Relaxed crystal structures

CsSnI2Cl (Cm), relaxed in r2SCAN:
{"group": "Cm", "cell": {"a": 8.876, "b": 8.887, "c": 5.639, "beta": 91.51}, "sites": [["Cs", "2a", 0, 0, 0], ["Sn", "2a", 0.4648, 0, 0.4841], ["I", "4b", 0.2265, 0.2543, 0.5052], ["Cl", "2a", 0.4434, 0, 0.0324]]}

La2SnI2 (P-3m1), relaxed in r2SCAN:
{"group": "P-3m1", "cell": {"a": 4.657, "c": 11.215}, "sites": [["Sn", "1a", 0, 0, 0], ["La", "2d", "1/3", "2/3", 0.1605], ["I", "2d", "2/3", "1/3", 0.3362]]}

Y2SnI2 (P-3m1), no spin, relaxed in r2SCAN:
{"group": "P-3m1", "cell": {"a": 4.394, "c": 10.991}, "sites": [["Sn", "1a", 0, 0, 0], ["Y", "2d", "1/3", "2/3", 0.1532], ["I", "2d", "2/3", "1/3", 0.3289]]}

LaYSnI2 (P2/m), relaxed in r2SCAN:
{"group": "P2/m", "cell": {"a": 7.861, "b": 4.523, "c": 11.121, "beta": 90.88}, "sites": [["Sn", "1a", 0, 0, 0], ["Sn", "1e", 0.5, 0.5, 0], ["La", "2n", 0.8362, 0.5, 0.1658], ["Y", "2m", 0.3365, 0, 0.1469], ["I", "2m", 0.6493, 0, 0.3357], ["I", "2n", 0.1935, 0.5, 0.3257]]}

YScSnI2 (P2/m), relaxed in r2SCAN:
{"group": "P2/m", "cell": {"a": 7.42, "b": 4.278, "c": 10.882, "beta": 90.53}, "sites": [["Sn", "1a", 0, 0, 0], ["Sn", "1e", 0.5, 0.5, 0], ["Y", "2n", 0.836, 0.5, 0.1605], ["Sc", "2m", 0.3341, 0, 0.1426], ["I", "2m", 0.6562, 0, 0.3297], ["I", "2n", 0.1861, 0.5, 0.3197]]}

LuYSnI2 (P2/m), relaxed in r2SCAN:
{"group": "P2/m", "cell": {"a": 7.54, "b": 4.352, "c": 10.927, "beta": 90.13}, "sites": [["Sn", "1a", 0, 0, 0], ["Sn", "1e", 0.5, 0.5, 0], ["Y", "2n", 0.8336, 0.5, 0.155], ["Lu", "2m", 0.3342, 0, 0.148], ["I", "2m", 0.6595, 0, 0.3289], ["I", "2n", 0.1755, 0.5, 0.3251]]}

LuScSnI2 (P2/m), relaxed in r2SCAN:
{"group": "P2/m", "cell": {"a": 7.336, "b": 4.235, "c": 10.804, "beta": 90.13}, "sites": [["Sn", "1a", 0, 0, 0], ["Sn", "1e", 0.5, 0.5, 0], ["Lu", "2n", 0.8349, 0.5, 0.1559], ["Sc", "2m", 0.3324, 0, 0.1444], ["I", "2m", 0.6609, 0, 0.3266], ["I", "2n", 0.1754, 0.5, 0.3208]]}

Y2SnBr2 (P-3m1), no spin, relaxed in r2SCAN:
{"group": "P-3m1", "cell": {"a": 4.289, "c": 10.161}, "sites": [["Sn", "1a", 0, 0, 0], ["Y", "2d", "1/3", "2/3", 0.1706], ["Br", "2d", "2/3", "1/3", 0.3354]]}

Y2SnICl (P2/m), relaxed in r2SCAN:
{"group": "P2/m", "cell": {"a": 7.416, "b": 4.31, "c": 10.54, "beta": 96.24}, "sites": [["Sn", "1a", 0, 0, 0], ["Sn", "1e", 0.5, 0.5, 0], ["Y", "2n", 0.8649, 0.5, 0.1654], ["Y", "2m", 0.3547, 0, 0.1653], ["I", "2m", 0.7236, 0, 0.3538], ["Cl", "2n", 0.2134, 0.5, 0.3036]]}
